Relaxed structures: Fm-3m Pd(110) on Pnnm Bi2O2S(021)

5 cells of Pd(110) on 1 of Bi2O2S(021), with [001] along [100]; the film is strained by +2.9% and −0.7% in the plane and −0.5% along its normal. The learned potential PET-MAD placed the film on the substrate, for up to three pairs of terminations. DFT then relaxed up to 6 Å on each side of the interface, with the rest of the substrate held and the rest of the film rigid, and the same atoms of each slab alone.

The interface (Bi28O28Pd45S14), relaxed in r2SCAN+rVV10:
115
Lattice="3.8705 0 0 0 14.1764 0 0 0 48" pbc="T T F"
Bi 0.029 5.684 6.828
O 2.134 4.414 7.237
S 2.166 7.659 7.467
O 1.696 11.389 7.542
Bi 3.377 10.323 8.247
Bi 1.692 13.442 8.44
O 0.183 5.292 8.939
S 0.045 1.785 9.141
O 3.646 12.47 9.058
Bi 2.152 3.995 9.339
Bi 0.267 7.282 10.034
S 2.084 9.873 10.613
O 1.724 13.399 10.633
O 2.166 6.297 10.708
Bi 3.584 12.418 11.402
Bi 1.506 1.493 11.609
O 3.647 0.263 12.294
S 0 3.799 12.299
O 0.223 7.334 12.305
Bi 2.25 6.272 12.988
Bi 0.315 9.451 13.223
O 1.712 1.284 13.917
O 2.159 8.389 13.906
S 1.935 11.925 13.912
Bi 3.556 0.222 14.601
Bi 1.621 3.4 14.836
O 3.647 2.339 15.519
S 0 5.874 15.525
O 0.223 9.41 15.53
Bi 2.25 8.348 16.213
Bi 0.315 11.526 16.449
O 1.712 3.359 17.143
O 2.159 10.465 17.132
S 1.935 14 17.137
Bi 3.556 2.298 17.826
Bi 1.621 5.476 18.061
O 3.647 4.414 18.745
S 0 7.95 18.75
O 0.223 11.485 18.756
Bi 2.25 10.424 19.439
Bi 0.315 13.602 19.674
S 1.935 1.899 20.363
O 1.712 5.435 20.368
O 2.159 12.54 20.357
Bi 3.556 4.373 21.052
Bi 1.621 7.552 21.287
O 3.647 6.49 21.97
S 0 10.025 21.976
O 0.223 13.561 21.981
Bi 2.25 12.499 22.664
Bi 0.315 1.501 22.9
S 1.948 3.89 23.518
O 2.14 0.42 23.637
O 1.71 7.562 23.573
Bi 3.55 6.49 24.272
Bi 1.647 9.554 24.651
O 0.206 1.422 25.218
O 3.643 8.533 25.209
S 0.082 12.225 25.392
Bi 2.166 0.379 25.835
Bi 0.326 3.649 25.999
S 1.794 6.169 26.576
O 2.121 2.586 26.722
O 1.678 9.325 26.929
Bi 3.745 8.046 27.629
Bi 1.637 11.28 27.959
O 0.186 4.082 28.19
O 3.583 10.277 28.463
Bi 2.276 3.145 28.986
S 2.659 -0.001 29.509
Pd 0.547 7.45 30.31
Pd 0.638 12.929 30.277
Pd 0.451 1.622 30.399
Pd 0.544 4.698 30.42
Pd 0.585 10.18 30.362
Pd 2.476 6.05 31.71
Pd 2.493 8.804 31.682
Pd 2.526 11.613 31.669
Pd 2.452 0.243 31.823
Pd 2.444 3.136 31.769
Pd 0.524 1.733 33.149
Pd 0.536 4.591 33.089
Pd 0.547 7.409 33.096
Pd 0.569 10.207 33.053
Pd 0.546 13.007 33.118
Pd 2.486 11.614 34.444
Pd 2.474 0.29 34.459
Pd 2.472 3.152 34.482
Pd 2.482 5.978 34.458
Pd 2.486 8.805 34.45
Pd 0.545 1.711 35.838
Pd 0.545 4.546 35.838
Pd 0.545 7.381 35.838
Pd 0.545 10.217 35.838
Pd 0.545 13.052 35.838
Pd 2.482 0.293 37.173
Pd 2.482 3.129 37.173
Pd 2.482 5.964 37.173
Pd 2.482 8.799 37.173
Pd 2.482 11.634 37.173
Pd 0.547 1.713 38.534
Pd 0.547 4.548 38.534
Pd 0.547 7.383 38.534
Pd 0.547 10.219 38.534
Pd 0.547 13.054 38.534
Pd 2.483 0.293 39.939
Pd 2.483 3.128 39.939
Pd 2.483 5.964 39.939
Pd 2.483 8.799 39.939
Pd 2.483 11.634 39.939
Pd 0.548 1.709 41.189
Pd 0.548 4.544 41.189
Pd 0.548 7.38 41.189
Pd 0.548 10.215 41.189
Pd 0.548 13.05 41.189

The strained slab of Fm-3m Pd(110) alone (Pd45), relaxed in r2SCAN+rVV10:
45
Lattice="3.8705 0 0 0 14.1764 0 0 0 24" pbc="T T F"
Pd 0.546 1.72 6.655
Pd 0.546 4.556 6.655
Pd 0.546 7.391 6.655
Pd 0.546 10.225 6.655
Pd 0.546 13.06 6.655
Pd 2.481 0.299 7.876
Pd 2.481 3.135 7.877
Pd 2.481 5.971 7.876
Pd 2.481 8.805 7.877
Pd 2.481 11.64 7.877
Pd 0.546 1.713 9.291
Pd 0.546 4.547 9.292
Pd 0.545 7.383 9.292
Pd 0.546 10.219 9.292
Pd 0.546 13.054 9.292
Pd 2.481 0.292 10.64
Pd 2.481 3.127 10.64
Pd 2.481 5.962 10.64
Pd 2.481 8.798 10.64
Pd 2.481 11.633 10.64
Pd 0.546 1.71 12.009
Pd 0.546 4.545 12.009
Pd 0.546 7.38 12.009
Pd 0.546 10.216 12.009
Pd 0.546 13.051 12.009
Pd 2.482 0.292 13.344
Pd 2.482 3.127 13.344
Pd 2.482 5.963 13.344
Pd 2.482 8.798 13.344
Pd 2.482 11.633 13.344
Pd 0.547 1.712 14.705
Pd 0.547 4.547 14.705
Pd 0.547 7.382 14.705
Pd 0.547 10.217 14.705
Pd 0.547 13.053 14.705
Pd 2.483 0.292 16.11
Pd 2.483 3.127 16.11
Pd 2.483 5.963 16.11
Pd 2.483 8.798 16.11
Pd 2.483 11.633 16.11
Pd 0.548 1.708 17.36
Pd 0.548 4.543 17.36
Pd 0.548 7.379 17.36
Pd 0.548 10.214 17.36
Pd 0.548 13.049 17.36
